Relaxed surfaces of SrMn2GaAs3 (R3m)

Miller indices refer to the conventional cell with roughly a = 4.2 Å, c = 31.5 Å. A slab's termination, or an adsorbate's site, needn't be the most stable one. Unless it was free, the lattice is the bulk crystal's, which may come from another functional.

A (0001) slab (6 As, 2 Ga, 4 Mn and 2 Sr atoms), relaxed in r2SCAN with the first 6 atoms held:
14
Lattice="4.2073 0 0 0 7.2181 0 0 0 23.6384" pbc="T T F"
Sr 2.104 1.213 10.412
Sr 0 4.822 10.412
As 0 0.017 12.556
As 2.104 3.627 12.556
Mn 0 2.411 13.304
Mn 2.104 6.02 13.304
Mn 0 0.011 7.73
Mn 2.104 3.62 7.73
As 0 2.417 8.332
As 2.104 6.026 8.332
Ga 0 0.005 15.193
Ga 2.104 3.614 15.193
As 0 2.416 15.949
As 2.104 6.025 15.949
